Relaxed structures: Pa-3 CoS2(100) on I41/amd In2S3(001)

2 cells of CoS2(100) on 1 of In2S3(001), with [01-1] along [010]; the film is strained by −1.8% and −1.8% in the plane and +2.0% along its normal. The learned potential PET-MAD placed the film on the substrate, for up to three pairs of terminations. DFT then relaxed up to 6 Å on each side of the interface, with the rest of the substrate held and the rest of the film rigid, and the same atoms of each slab alone.

The interface (20 Co, 24 In and 76 S atoms), relaxed in r2SCAN+rVV10:
120
Lattice="7.6427 0 0 0 7.6427 0 0 0 50.4" pbc="T T F"
S 2.119 3.824 6.739
S 5.523 3.818 6.742
S 5.576 0 7.179
S 2.061 7.64 7.178
In 3.817 1.911 7.305
In 3.82 5.731 7.302
In -0.001 3.821 8.071
In 1.831 0 9.717
In 5.814 0.002 9.717
S 0.002 1.899 9.723
S 7.642 5.744 9.721
S 3.823 1.803 9.829
S 3.821 5.841 9.828
In 3.821 3.821 11.208
S 1.841 0 12.276
S 5.802 0 12.276
In 0 1.763 12.409
In 0 5.88 12.409
S 1.741 3.821 12.552
S 5.902 3.821 12.552
S 0 2.08 15.03
S 0 5.562 15.03
In 2.058 3.821 15.172
In 5.584 3.821 15.172
S 3.821 1.98 15.305
S 3.821 5.662 15.305
In 0 0 16.374
S 1.961 3.821 17.822
S 5.682 3.821 17.822
S 1.961 0 17.881
S 5.682 0 17.881
In 3.821 1.911 17.852
In 3.821 5.732 17.852
In 0 3.821 19.33
S 3.821 1.841 20.398
S 3.821 5.802 20.398
In 2.058 0 20.531
In 5.584 0 20.531
S 0 1.741 20.674
S 0 5.902 20.674
S 1.741 0 23.151
S 5.902 0 23.151
In 0 2.058 23.294
In 0 5.584 23.294
S 1.841 3.821 23.427
S 5.802 3.821 23.427
In 3.821 7.64 24.491
S 3.838 1.991 25.948
S 3.808 5.644 25.945
S 7.631 1.916 25.977
In 1.859 3.791 25.98
In 5.792 3.843 25.978
S 0.024 5.718 25.977
In 0.006 7.636 27.623
In 3.863 1.972 28.536
S 2.013 3.787 28.529
S 5.647 3.846 28.515
In 3.789 5.672 28.533
S 2.128 0.054 28.966
S 5.526 7.569 28.957
S 7.358 1.354 31.14
S 0.55 5.995 31.139
S 4.412 2.204 31.214
S 3.539 5.134 31.218
Co 1.561 0.288 31.78
Co 5.446 0.333 31.801
Co 5.393 4.116 31.873
Co 1.602 4.17 31.85
S 2.606 2.213 32.301
S 7.335 3.088 32.328
S 6.466 6.04 32.324
S 3.51 6.936 32.3
S 0.739 0.306 34.012
S 5.426 1.166 34.023
S 4.559 4.122 34.037
S 1.603 4.992 34.025
Co 3.507 2.211 34.622
Co 7.335 2.22 34.622
Co 3.515 6.043 34.616
Co 7.328 6.039 34.616
S 2.461 0.299 35.219
S 1.605 3.262 35.226
S 6.29 4.121 35.231
S 5.43 7.084 35.222
S 7.35 1.361 36.821
S 4.367 2.199 36.821
S 3.529 5.182 36.821
S 0.545 6.02 36.821
Co 1.618 0.288 37.437
Co 5.439 0.288 37.437
Co 1.618 4.109 37.437
Co 5.439 4.109 37.437
S 2.69 2.199 38.052
S 7.35 3.037 38.052
S 6.512 6.02 38.052
S 3.529 6.858 38.052
S 0.78 0.288 39.628
S 5.439 1.126 39.628
S 4.601 4.109 39.628
S 1.618 4.948 39.628
Co 3.529 2.199 40.244
Co 7.35 2.199 40.244
Co 3.529 6.02 40.244
Co 7.35 6.02 40.244
S 2.456 0.288 40.859
S 1.618 3.271 40.859
S 6.277 4.109 40.859
S 5.439 7.093 40.859
S 7.35 1.361 42.435
S 4.367 2.199 42.435
S 3.529 5.182 42.435
S 0.545 6.02 42.435
Co 1.618 0.288 43.051
Co 5.439 0.288 43.051
Co 1.618 4.109 43.051
Co 5.439 4.109 43.051
S 2.69 2.199 43.667
S 7.35 3.037 43.667
S 6.512 6.02 43.667
S 3.529 6.858 43.667

The strained slab of Pa-3 CoS2(100) alone (20 Co and 40 S atoms), relaxed in r2SCAN+rVV10:
60
Lattice="7.6427 0 0 0 7.6427 0 0 0 25.6" pbc="T T F"
S 7.357 1.311 6.522
S 4.413 2.187 6.52
S 3.536 5.133 6.522
S 0.592 6.008 6.52
Co 1.55 0.29 7.25
Co 5.434 0.352 7.249
Co 5.372 4.112 7.25
Co 1.612 4.173 7.249
S 2.641 2.22 7.682
S 7.325 3.083 7.683
S 6.463 6.041 7.682
S 3.504 6.904 7.683
S 0.734 0.305 9.405
S 5.42 1.169 9.403
S 4.555 4.126 9.405
S 1.599 4.991 9.403
Co 3.502 2.217 9.982
Co 7.329 2.223 9.982
Co 3.508 6.045 9.982
Co 7.323 6.038 9.982
S 2.463 0.305 10.599
S 1.598 3.262 10.599
S 6.284 4.127 10.599
S 5.42 7.083 10.599
S 7.337 1.37 12.184
S 4.354 2.208 12.184
S 3.516 5.192 12.184
S 0.533 6.03 12.184
Co 1.605 0.298 12.8
Co 5.427 0.298 12.8
Co 1.605 4.119 12.8
Co 5.427 4.119 12.8
S 2.678 2.208 13.416
S 7.337 3.047 13.416
S 6.499 6.03 13.416
S 3.516 6.868 13.416
S 0.767 0.298 14.992
S 5.427 1.136 14.992
S 4.588 4.119 14.992
S 1.605 4.957 14.992
Co 3.516 2.208 15.607
Co 7.337 2.208 15.607
Co 3.516 6.03 15.607
Co 7.337 6.03 15.607
S 2.443 0.298 16.223
S 1.605 3.281 16.223
S 6.265 4.119 16.223
S 5.427 7.102 16.223
S 7.337 1.37 17.799
S 4.354 2.208 17.799
S 3.516 5.192 17.799
S 0.533 6.03 17.799
Co 1.605 0.298 18.415
Co 5.427 0.298 18.415
Co 1.605 4.119 18.415
Co 5.427 4.119 18.415
S 2.678 2.208 19.03
S 7.337 3.047 19.03
S 6.499 6.03 19.03
S 3.516 6.868 19.03
